Relaxed structures: IrOs on amorphous HfSiO4

The learned potential PET-MAD made the oxide and the electrode by melting and quenching. DFT then relaxed the atoms toward forces of 0.1 eV/Å.

A periodic stack of oxide and electrode (Hf19Ir43O76Os43Si19), relaxed in r2SCAN:
200
Lattice="10.5 0 0 0 10.5 0 0 0 27.7903" pbc="T T T"
Hf 7.761 6.208 0.095
O 1.097 9.662 0.053
O 9.528 2.813 0.285
O 3.882 8.253 0.408
O 6.357 4.978 1.023
O 9.006 10.417 1.009
Si 5.177 3.844 1.067
O 3.698 4.588 1.204
Hf 0.286 6.638 1.412
O 9.071 5.601 1.725
O 2.372 6.553 1.651
Si 1.155 9.792 1.672
Hf 9.441 1.718 1.842
O 7.227 7.48 1.788
Si 4.042 8.873 1.967
Hf 7.299 9.57 2.047
O 5.349 9.802 2.111
O 1.016 4.478 2.164
O 0.193 8.568 2.181
O 2.662 9.67 2.226
O 0.71 0.754 2.263
Si 2.531 5.055 2.289
O 5.464 2.987 2.39
O 7.549 1.359 2.628
O 4.175 7.771 3.13
Hf 7.175 5.924 3.174
Si 6.736 2.606 3.339
O 7.773 3.902 3.34
O 0.438 6.514 3.485
O 10.104 2.573 3.605
Hf 9.988 4.684 3.698
O 8.278 9.101 3.681
O 3.082 4.863 3.79
Hf 9.904 8.136 4.267
Hf 1.072 1.33 4.383
O 8.681 6.241 4.369
O 2.923 1.849 4.547
O 5.78 5.936 4.497
O 0.681 9.831 4.496
O 6.114 2.282 4.768
Hf 4.311 7.132 4.954
O 0.812 4.386 5.186
Si 2.337 4.896 5.296
O 2.651 6.398 5.746
Hf 4.443 2.261 5.811
O 3.239 3.901 6.223
O 10.319 8.371 6.195
O 4.905 8.497 6.184
O 2.454 9.291 6.183
O 0.654 0.913 6.305
Si 0.844 9.662 6.279
O 4.462 0.541 6.628
Si 3.898 9.563 6.877
Ir 8.503 4.399 8.023
Os 5.849 4.064 8.248
Os 0.686 4.674 8.212
Os 3.17 3.729 8.314
Ir 0.509 0.383 8.378
O 3.728 9.336 8.466
Ir 6.971 6.298 9.039
Os 9.65 6.444 8.974
Ir 1.764 6.91 9.377
Ir 10.338 2.861 9.559
Ir 2.505 1.688 9.712
Os 7.278 2.704 9.652
Ir 8.733 0.707 9.863
Os 4.21 5.323 9.873
Ir 9.997 8.787 9.929
Ir 7.163 9.075 9.917
Os 2.098 9.358 9.856
Ir 4.593 10.438 9.998
Os 4.855 2.795 10.238
Ir 4.856 7.738 10.398
Ir 1.751 4.504 10.508
Os 8.471 4.706 10.529
Os 0.526 0.525 10.935
Os 8.306 7.229 11.215
Os 6.559 0.776 11.329
Os 0.22 6.473 11.363
Ir 6.16 5.88 11.551
Ir 2.768 6.708 11.884
Ir 9.289 2.543 11.981
Ir 3.935 1.316 12.139
Os 3.649 9.224 12.13
Ir 8.689 9.73 12.134
Ir 1.579 2.413 12.155
Os 6.801 3.311 12.169
Os 1.015 8.877 12.226
Ir 3.697 4.092 12.271
Os 6.351 8.525 12.359
Ir 9.093 4.993 12.993
Os 1.213 4.843 13.145
Os 10.491 0.717 13.48
Os 7.625 1.244 13.626
Os 5.673 5.106 13.828
Os 5.28 10.411 13.817
Os 10.458 7.067 13.94
Ir 7.686 6.963 14.042
Ir 2.634 0.182 14.231
Ir 5.153 2.592 14.214
Os 2.458 8.058 14.154
Os 3.229 5.705 14.42
Ir 5.094 7.713 14.432
Os 2.611 2.914 14.465
Os 10.12 3.086 14.541
Os 7.546 9.46 14.78
Ir 7.528 3.56 14.895
Ir 0.502 9.411 15.184
Ir 9.157 5.386 15.708
Ir 9.139 0.866 15.767
Ir 1.319 4.555 15.91
Os 6.534 1.132 15.966
Os 1.166 1.422 15.97
Os 6.349 5.786 16.15
Os 9.191 7.873 16.105
Ir 3.856 1.412 16.202
Os 4.242 4.224 16.256
Os 1.323 7.08 16.338
Os 5.369 9.436 16.402
Ir 2.699 9.259 16.584
Ir 4.054 6.895 16.87
Ir 9.18 3.228 17.169
Os 6.486 3.346 17.405
Os 7.87 9.586 17.382
Os 0.189 9.298 17.722
Os 10.468 5.513 17.954
Ir 1.228 3.074 18.114
Ir 7.942 5.402 18.099
Ir 6.419 7.602 18.059
Ir 2.379 0.683 18.344
Ir 2.512 5.348 18.344
Ir 5.162 0.925 18.389
Ir 10.192 1.077 18.371
Os 7.698 1.381 18.422
Os 3.727 2.964 18.364
Os 5.233 5.228 18.468
Os 9.11 7.625 18.707
Ir 1.998 7.876 18.744
Ir 4.298 8.991 18.711
Ir 6.692 9.813 19.602
O 5.164 5.627 20.477
O 9.365 9.251 20.725
Hf 3.291 5.011 20.993
Hf 10.195 0.598 21.246
O 1.58 1.13 21.23
O 7.434 7.466 21.193
O 3.256 3.149 21.535
O 9.937 6.867 21.704
Si 8.868 8.061 21.687
O 9.079 2.113 21.769
O 7.612 4.392 21.794
O 1.841 5.906 21.927
Hf 6.452 5.926 22.026
Si 2.678 1.784 22.209
Si 8.837 3.552 22.428
O 10.236 4.355 22.372
O 3.881 0.736 22.503
Si 0.366 5.84 22.53
O 4.587 5.69 22.974
O -0.001 0.003 23.18
O 8.636 8.649 23.175
O 6.001 9.127 23.275
O 6.573 1.553 23.686
O 1.993 2.095 23.664
O 6.987 6.718 23.842
Hf 5.112 0.283 23.906
Si 7.233 8.299 23.872
O 8.352 3.429 24.028
O 0.334 6.245 24.1
O 2.893 4.367 24.271
Si 4.384 4.984 24.442
O 5.662 3.947 24.508
Si 6.861 2.852 24.592
Si 0.267 10.294 24.726
Si 1.988 3.171 24.866
O 0.471 3.535 25.226
O 1.835 10.354 25.165
O 10.262 8.813 25.387
O 7.467 8.918 25.421
O 4.577 1.385 25.452
O 9.787 0.671 25.78
O 4.843 9.276 25.848
O 4.241 5.733 25.895
Hf 0.192 6.866 25.894
O 7.387 2.613 26.097
O 2.169 7.69 26.139
Hf 9.271 3.321 26.177
O 2.639 2.817 26.323
O 8.959 5.311 26.475
Si 6.204 8.729 26.527
Hf 2.853 9.646 26.667
Si 3.941 1.973 26.795
O 6.328 7.184 26.938
Hf 9.052 9.647 26.926
O 1.127 5.856 27.407
Hf 3.126 6.466 27.36
O 5.004 2.944 27.555
O 9.426 7.628 27.577
O 3.469 0.729 27.699
O 7.012 9.607 27.65

A periodic stack of oxide and electrode (Hf19Ir43O76Os43Si19), relaxed in r2SCAN:
200
Lattice="10.5 0 0 0 10.5 0 0 0 26.7931" pbc="T T T"
O 5.15 3.832 0.035
Si 3.55 4.147 0.13
O 7.158 5.401 0.144
Si 6.239 6.754 0.063
Si 6.77 3.824 0.213
O 3.072 8.352 0.154
Si 2.704 9.936 0.174
O 3.033 5.688 0.369
O 7.12 8.039 0.421
O 6.573 0.328 0.811
O 10.416 5.93 0.822
Si 10.175 10.279 0.754
O 3.817 0.294 0.957
Si 3.485 7.071 1.118
O 1.328 10.262 1.09
O 5.086 6.815 1.219
O 9.457 9.017 1.421
O 3.131 3.366 1.495
O 7.426 3.212 1.561
O 9.826 1.034 1.719
Si 5.206 0.378 1.769
Hf 7.552 9.157 1.959
O 0.268 3.157 2.273
O 2.802 7.366 2.533
Hf 0.204 5.105 2.589
O 5.432 9.449 2.556
O 5.091 1.533 2.843
Hf 8.765 2.504 2.803
Hf 1.085 1.167 2.946
Si 3.121 3.692 3.061
O 7.858 0.422 3.267
O 2.133 4.929 3.364
O 7.298 7.942 3.544
O 2.587 2.285 3.733
O 9.15 4.371 3.758
O 4.475 3.913 3.907
O 0.43 6.585 4.025
O 1.484 10.173 4.083
O 10.173 1.621 4.33
O 4.747 6.682 4.254
Hf 5.258 8.647 4.446
Hf 2.632 6.823 4.496
O 7.562 2.511 4.622
Si 7.383 0.851 4.761
Hf 4.471 1.822 4.784
O 5.895 0.282 5.062
O 7.241 5.758 5.083
Si 7.585 7.364 5.06
O 3.444 8.632 5.145
Si 10.408 6.98 5.516
O 9.064 7.851 5.456
Hf 5.126 5.119 5.568
Hf 8.47 4.173 5.738
O 8.43 0.472 5.923
Si 9.856 1.271 5.917
O 6.469 8.135 5.917
O 3.319 0.792 5.95
O 3.229 5.564 6.024
O 1.227 7.77 5.999
Hf 2.006 9.866 5.973
O 5.3 3.083 6.067
O 9.95 5.569 6.224
O 0.431 0.357 6.612
O 9.753 2.773 6.573
Ir 6.074 3.054 7.928
Ir 3.934 5.333 8.153
Os 6.621 5.509 8.157
Os 9.172 5.57 8.208
Os 10.497 3.508 8.575
Os 10.463 7.391 9.181
Os 7.144 1.298 9.329
Ir 2.601 7.309 9.319
Ir 8.501 9.679 9.438
Ir 0.738 9.772 9.435
Os 9.858 1.365 9.549
Ir 5.191 7.098 9.508
Os 7.758 7.299 9.476
Ir 5.884 9.649 9.519
Ir 4.637 1.542 9.613
Os 1.83 4.632 9.622
Os 3.283 9.861 9.572
Ir 1.982 1.644 9.75
Ir 7.898 3.774 9.763
Ir 5.358 4.454 10.118
Os 9.146 5.847 10.945
Ir 3.293 3.342 11.236
Ir 10.26 3.425 11.15
Os 1.095 6.518 11.209
Ir 9.796 8.463 11.429
Ir 8.38 0.839 11.519
Os 3.659 6.156 11.488
Ir 6.244 2.329 11.644
Os 4.639 8.748 11.565
Os 1.955 8.948 11.588
Os 7.235 9.083 11.701
Os 0.528 0.697 11.787
Ir 6.727 6.527 11.801
Ir 3.481 0.618 11.857
Os 7.953 4.128 12.507
Os 5.284 4.512 12.691
Os 5.83 0.148 13.09
Ir 1.423 2.911 13.091
Ir 0.162 5.15 13.078
Ir 9.414 2.097 13.469
Ir 1.969 7.256 13.537
Ir 8.37 7.666 13.63
Os 4.347 2.294 13.651
Ir 4.655 6.978 13.743
Ir 0.186 9.342 13.683
Ir 3.013 4.833 13.831
Os 3.777 9.38 13.929
Os 8.283 10.228 13.943
Ir 2.017 0.712 14.156
Ir 6.955 5.67 14.325
Os 6.903 2.213 14.466
Os 8.928 4.189 14.94
Os 6.197 8.81 14.999
Ir 10.271 6.653 15.249
Ir 0.925 4.333 15.44
Ir 5.132 4.006 15.476
Ir 5.013 0.604 15.595
Os 10.258 0.837 15.587
Os 1.612 8.707 15.694
Ir 2.889 2.806 15.782
Os 2.826 6.468 15.86
Os 7.676 0.319 16.32
Os 5.353 6.538 16.389
Os 7.93 7.124 16.36
Os 9.686 9.033 16.389
Ir 4.039 8.819 16.502
Ir 2.401 0.466 16.696
Ir 8.633 2.588 16.89
Ir 7.157 4.668 16.934
Os 0.757 2.47 17.281
Os 9.743 5.2 17.321
Ir 6.014 2.284 17.458
Os 0.963 7.048 17.597
Os 2.144 4.723 17.693
Os 6.531 8.851 17.679
Os 4.7 4.516 17.953
Os 9.622 0.423 18.11
Os 4.68 0.188 18.176
Ir 3.279 2.412 18.301
Os 3.573 6.817 18.295
Ir 1.18 9.446 18.385
Os 8.936 8.008 18.518
Os 6.639 6.545 18.613
Ir 7.222 0.356 18.963
Ir 4.641 8.581 19.487
Ir 2.876 0.057 19.791
Hf 0.615 2.992 19.824
O 9.652 4.453 19.758
O 9.961 1.385 20.172
O 9.35 7.086 20.382
O 7.178 5.48 20.517
Si 8.798 5.489 20.627
O 2.136 1.911 20.797
O 7.706 0.691 21.235
O 3.893 3.878 21.357
Si 9.226 1.253 21.636
O 6.161 2.734 21.572
Hf 5.683 4.656 21.783
Si 2.822 2.868 21.962
Si 9.899 7.181 21.956
O 0.971 7.328 22.088
Si 6.487 1.309 22.19
O 9.149 2.768 22.232
O 9.347 5.621 22.188
O 5.294 0.256 22.365
O 1.537 3.784 22.412
O 9.933 0.273 22.671
O 9.06 8.255 22.783
O 4.615 5.995 22.948
O 3.238 1.948 23.226
O 1.994 9.748 23.167
O 6.58 7.712 23.261
O 6.922 4.596 23.358
Hf 3.821 0.081 23.723
O 7.242 1.606 23.656
Hf 2.006 7.726 23.714
Hf 8.33 3.484 23.937
Si 5.194 7.164 23.88
O 4.019 8.329 23.898
Si 7.96 8.154 23.987
Hf 0.472 0.068 24.346
Hf 1.26 3.789 24.384
O 0.429 2.023 24.553
O 1.474 5.94 24.617
O 7.701 9.57 24.694
O 9.857 4.527 24.896
O 8.538 7.058 25.02
O 0.585 8.311 24.982
O 5.132 0.413 25.189
O 5.47 6.774 25.433
O 2.402 0.011 25.504
Hf 6.96 0.677 25.505
O 2.75 3.581 25.671
Hf 10.278 6.431 25.698
O 7.416 2.868 25.814
O 9.78 0.076 26.044

A periodic stack of oxide and electrode (Hf19Ir43O76Os43Si19), relaxed in r2SCAN:
200
Lattice="10.5 0 0 0 10.5 0 0 0 26.6815" pbc="T T T"
Si 9.396 6.941 0.018
O 3.931 0.105 0.073
Hf 5.736 3.376 0.063
Si 1.835 7.525 0.085
O 8.982 8.529 0.197
O 5.647 6.817 0.302
O 9.213 0.893 0.365
O 6.243 9.328 0.397
Si 5.411 0.194 0.707
O 4.121 4.689 0.824
O 1.734 8.906 0.966
Hf 2.262 0.555 1.126
Si 5.797 8.041 1.346
O 9.133 6.378 1.535
O 2.173 6.529 1.485
O 2.848 2.354 1.639
O 0.406 4.154 1.563
O 6.555 4.098 1.799
Hf 2.319 4.266 1.867
Si 9.449 1.091 1.992
O 4.403 8.375 2.064
O 5.458 0.59 2.244
O 0.557 0.899 2.431
O 6.972 7.841 2.395
O 8.937 2.516 2.529
Hf 9.253 4.493 2.555
Hf 8.818 8.358 2.625
O 8.707 10.289 2.602
Hf 2.478 8.031 2.802
O 2.787 10.112 3.039
Si 6.121 4.514 3.322
O 0.481 8.311 3.321
O 5.246 5.905 3.376
O 2.581 4.373 3.769
O 10.285 5.326 4.01
Hf 4.92 10.229 3.99
O 5.36 3.322 4.067
O 7.553 4.919 4.075
Hf 1.621 0.749 4.363
O 3.188 7.134 4.421
Si 4.79 6.925 4.581
O 8.873 8.294 4.62
O 5.384 8.416 4.664
Si 10.452 8.532 4.89
O 3.551 0.893 5.042
O 1.24 2.527 4.993
O 6.115 0.71 5.098
Si 2.236 3.791 5.251
O 0.535 9.956 5.369
Si 0.168 5.749 5.513
Hf 5.13 2.284 5.761
O 0.557 7.313 5.756
O 5.415 6.124 5.918
O 1.39 4.898 6.095
O 3.498 3.447 6.17
Hf 7.341 5.272 6.209
O 6.838 3.391 6.252
O 9.317 5.542 6.395
Os 5.026 6.231 7.938
Ir 9.377 6.985 8.045
Os 6.874 3.196 8.244
Ir 6.873 8.322 8.486
Ir 7.194 0.482 8.714
Os 2.982 5.031 8.725
Os 9.205 9.396 8.656
Ir 0.39 0.876 8.939
Ir 4.76 1.724 8.952
Ir 7.29 5.837 9.049
Ir 3.209 7.637 9.006
Os 8.992 2.551 9.19
Ir 0.836 3.57 9.191
Os 4.889 9.752 9.376
Os 1.002 6.32 9.583
Os 5.25 4.329 9.713
Ir 0.963 8.952 9.78
Os 2.654 0.518 9.999
Os 9.403 4.991 10.016
Ir 3.063 3.079 10.489
Ir 5.48 7.088 10.482
Os 9.124 7.607 10.496
Ir 6.774 2.133 10.69
Os 8.935 0.55 10.83
Os 6.883 9.335 10.886
Ir 3.113 6.055 11.11
Os 0.763 2.049 11.287
Ir 3.29 8.861 11.325
Os 7.061 4.875 11.508
Os 0.993 4.587 11.579
Os 4.799 0.473 11.73
Ir 8.958 3.111 11.757
Ir 0.862 7.39 12.053
Ir 1.115 10.164 12.119
Ir 5.13 3.316 12.237
Os 7.428 7.293 12.383
Ir 9.38 5.589 12.633
Os 9.334 9.075 12.831
Ir 7.242 0.397 12.899
Os 5.2 5.906 12.923
Ir 2.728 1.805 13.019
Os 5.385 8.752 12.959
Ir 2.986 4.439 13.174
Ir 9.742 1.133 13.313
Os 3.143 7.298 13.609
Os 3.218 9.908 13.747
Os 7.337 2.921 13.794
Os 0.773 3.253 14.031
Os 5.165 1.518 14.157
Os 1.004 5.838 14.258
Os 7.324 5.495 14.402
Ir 1.016 8.678 14.397
Ir 9.326 7.22 14.65
Ir 7.357 8.846 14.656
Ir 5.228 4.001 14.785
Ir 1.263 0.775 15.024
Ir 5.381 7.171 15.171
Os 7.292 0.955 15.473
Os 3.002 2.787 15.532
Ir 3.296 5.545 15.519
Ir 5.06 9.8 15.54
Os 9.514 10.006 15.551
Ir 9.509 2.278 15.663
Ir 9.385 4.938 15.859
Os 3.033 8.151 16.21
Os 7.242 3.412 16.334
Os 0.701 7.052 16.548
Os 7.748 6.92 16.625
Os 1.214 4.429 16.676
Ir 5.186 1.604 16.817
Ir 2.921 0.31 17.09
Os 7.309 9.579 17.272
Ir 4.551 4.112 17.362
Os 0.317 0.296 17.499
Os 5.075 6.644 17.671
Ir 8.38 1.28 17.875
Ir 9.563 8.448 17.866
Os 2.522 2.618 18.042
Os 2.668 6.195 18.001
Ir 4.847 9.177 17.97
Ir 10.495 2.824 18.145
Os 1.677 8.799 18.242
Ir 6.958 5.115 18.275
Ir 9.612 5.628 18.264
Ir 6.943 7.755 18.87
Os 8.289 3.353 19.191
O 2.76 2.267 20.185
Si 2.785 7.02 20.176
O 2.528 8.709 20.163
O 5.245 3.198 20.602
O 4.619 0.554 21.04
Si 4.169 2.102 21.019
O 7.906 3.163 21.069
O 1.642 6.349 21.135
O 4.12 7.225 21.243
O 10.033 1.695 21.58
Hf 1.394 2.093 21.747
Hf 3.66 9.457 21.745
O 7.719 10.219 21.873
O 1.933 0.17 22.038
Hf 6.326 4.009 22.02
Hf 8.261 1.531 22.289
O 5.749 8.525 22.303
O 6.704 6.112 22.418
O 1.595 4.05 22.481
Si 1.227 5.628 22.489
Si 5.133 6.777 22.506
O 3.642 2.461 22.574
O 4.585 5.099 22.59
O 10.214 5.995 22.837
Si 7.087 9.198 22.95
O 6.285 2.229 23.014
O 2.323 8.436 22.996
O 8.148 8.137 23.504
O 8.161 4.08 23.569
Hf 8.463 6.191 23.608
O 1.227 1.808 23.811
O 2.223 6.005 23.767
O 3.825 10.378 23.772
O 4.472 7.291 23.935
Hf 3.425 3.999 23.952
Hf 1.611 10.203 24.054
Si 2.875 7.463 24.24
O 8.515 1.593 24.339
O 6.794 10.097 24.328
Hf 5.243 1.056 24.351
O 10.194 9.911 24.521
Si 8.569 3.147 24.878
O 4.421 2.633 25.166
Si 1.025 2.543 25.273
O 5.055 4.947 25.259
O 2.088 8.507 25.291
O 10.091 3.294 25.381
O 2.083 3.736 25.438
O 8.553 6.203 25.549
Hf 8.649 10.172 25.636
O 7.511 3.535 26.002
O 3.153 6.692 25.957
O 1.349 1.153 26.094
O 0.445 6.842 26.275
O 6.138 1.315 26.418
Si 4.479 5.875 26.45

A periodic stack of oxide and electrode (Hf19Ir43O76Os43Si19), relaxed in r2SCAN:
200
Lattice="10.5 0 0 0 10.5 0 0 0 27.5668" pbc="T T T"
O 9.691 3.591 0.006
O 4.283 10.087 0.037
Si 9.308 9.005 0.164
O 2.324 3.251 0.438
O 8.97 0.084 0.492
O 6.082 7.912 0.489
Hf 7.949 4.297 0.557
O 1.767 0.491 0.871
O 4.754 1.915 1.091
Hf 0.547 4.455 1.092
O 3.195 7.936 1.255
O 7.604 2.329 1.539
O 9.062 8.095 1.455
Si 8.086 0.746 1.656
Hf 5.237 9.127 1.769
Hf 2.647 1.882 1.893
O 6.19 4.582 1.894
O 9.23 5.209 1.853
O 6.685 0 2.011
O 1.132 6.352 2.202
O 0.901 2.965 2.552
Si 2.393 7.338 2.564
Hf 5.84 2.694 2.75
O 3.767 10.325 2.701
Hf 9.612 6.905 2.931
O 9.057 0.696 3.007
O 1.644 8.74 3.123
O 3.866 3.109 3.168
O 5.725 8.101 3.393
Hf 5.855 5.937 3.466
O 7.692 6.574 3.641
O 3.477 6.716 3.635
Si 2.591 9.949 3.765
O 2.04 1.023 3.881
O 9.137 8.664 4.041
Hf 0.196 2.225 4.344
O 6.533 4.078 4.339
O 5.591 1.607 4.417
Si 9.109 10.242 4.353
O 10.209 5.973 4.639
O 8.9 2.945 4.708
Hf 3.529 2.519 5.114
Hf 7.252 8.115 5.086
O 3.071 9.33 5.143
O 10.313 0.413 5.159
O 7.685 10.243 5.154
O 5.748 6.569 5.402
Si 7.66 3.66 5.468
O 1.49 3.106 5.561
Hf 4.056 7.675 5.643
O 3.784 4.173 6.003
Si 9.463 6 6.059
O 5.616 9.145 6.052
Hf 6.143 0.728 6.203
O 8.273 4.898 6.28
O 8.627 7.371 6.308
O 4.197 1.258 6.473
O 6.967 2.646 6.561
O 2.761 6.631 6.775
Hf 2.058 4.739 6.878
O 0.162 5.605 7.099
Os 4.731 8.983 7.997
Ir 0.493 10.446 8.199
Ir 4.556 1.051 8.481
Ir 8.346 0.418 8.684
Os 6.743 2.566 8.674
Os 2.958 7.147 8.809
Ir 6.967 8.543 9.019
Ir 9.53 8.493 8.965
Os 10.132 2.236 9.071
Ir 0.323 6.214 9.145
Os 2.123 1.737 9.199
Ir 5.507 6.142 9.212
Os 8.155 6.265 9.181
Ir 2.231 4.329 9.441
Os 2.827 9.788 9.493
Ir 4.637 3.488 9.8
Ir 6.288 0.229 10.365
Os 4.724 8.22 10.365
Os 9.407 4.375 10.513
Ir 6.895 4.447 10.637
Os 0.645 0.281 10.687
Os 8.138 2.108 10.699
Ir 1.454 7.935 10.832
Ir 4.018 1.196 11.016
Ir 8.781 9.821 11.05
Os 3.393 6.086 11.092
Os 0.883 2.818 11.158
Os 9.55 7.155 11.173
Os 6.925 7.04 11.265
Os 0.946 5.42 11.659
Os 3.182 9.477 12.114
Ir 3.22 3.618 12.203
Ir 5.734 2.817 12.336
Os 5.775 9.038 12.479
Os 5.337 5.413 12.553
Ir 9.81 1.226 12.688
Os 7.204 0.627 12.786
Ir 2.119 1.239 12.863
Ir 8.335 3.434 12.981
Ir 0.65 9.423 13.05
Os 8.33 5.883 13.111
Ir 8.381 8.676 13.362
Os 0.174 6.975 13.545
Os 4.632 0.774 13.611
Ir 3.892 7.538 13.644
Ir 0.687 3.407 13.66
Os 2.393 5.557 13.732
Os 6.417 7.159 14.281
Os 4.723 3.841 14.49
Ir 2.688 9.789 14.739
Ir 8.707 0.28 14.931
Os 6.329 9.757 14.904
Ir 0.691 0.969 15.04
Ir 6.54 1.974 15.008
Ir 7.2 4.632 15.168
Os 2.834 2.331 15.288
Ir 9.245 2.9 15.42
Ir 8.826 6.941 15.41
Ir 0.348 5.262 15.512
Ir 1.994 7.394 15.509
Os 10.446 9.017 15.845
Os 5.107 5.876 16.116
Ir 2.794 4.766 16.152
Os 4.343 8.374 16.21
Ir 4.526 0.59 16.334
Ir 6.889 7.97 16.819
Os 0.801 3.041 16.959
Os 4.895 3.194 17.024
Os 7.252 0.196 17.153
Os 9.807 0.831 17.188
Ir 7.469 2.754 17.383
Os 2.225 1.079 17.512
Ir 9.195 4.705 17.488
Ir 10.373 7.007 17.594
Os 6.685 5.154 17.811
Os 2.532 7.263 17.928
Ir 8.985 9.095 18.081
Ir 1.117 9.423 18.116
Os 1.267 4.972 18.315
Os 3.815 9.582 18.347
Ir 3.919 5.061 18.475
Os 5.018 7.294 18.464
Ir 5.489 1.141 18.758
Os 8.044 6.835 18.916
Os 3.464 2.494 18.956
Ir 6.537 9.201 19.101
O 0.882 4.633 20.426
O 9.248 6.496 20.611
O 8.849 3.895 20.848
O 3.225 3.299 20.943
Si 9.892 5.082 21.024
O 7.745 9.598 21.069
Si 2.104 4.339 21.528
O 6.323 3.52 21.573
O 8.19 1.615 21.736
Hf 7.97 7.741 21.677
O 5.714 0.617 21.752
Si 7.873 3.178 21.909
Si 7.293 0.312 22.031
Hf 4.832 2.377 21.994
O 2.646 5.77 22.022
O 10.246 5.271 22.565
O 6.375 7.285 22.738
O 1.473 3.486 22.761
O 2.564 8.365 22.781
O 9.35 7.618 23.139
O 2.857 1.366 23.338
Si 2.615 6.831 23.261
O 8.219 3.658 23.425
O 7.62 10.303 23.541
O 3.939 3.611 23.618
Si 10.15 6.357 23.753
O 5.918 2.081 23.875
Si 2.474 2.87 23.859
Hf 3.018 9.925 23.893
O 4.061 6.637 24.045
Si 5.686 6.776 24.102
O 1.236 6.572 24.154
O 6.355 5.236 24.323
O 4.863 9.74 24.327
Si 7.901 4.591 24.701
Hf 6.3 0.391 24.852
O 9.137 5.628 24.858
Hf 5.26 3.533 25.235
O 1.968 3.16 25.35
O 6.169 7.536 25.434
O 2.292 9.665 25.596
O 7.299 3.667 25.937
O 4.519 1.806 26.024
O 3.985 4.543 26.327
Si 2.453 4.119 26.615
O 8.242 8.52 26.583
O 6.544 0.649 26.835
Si 7.023 7.46 26.837
O 1.425 5.28 27.018
O 7.545 5.969 27.136
Si 5.034 0.994 27.338
O 0.338 8.808 27.305
Hf 2.202 9.353 27.537
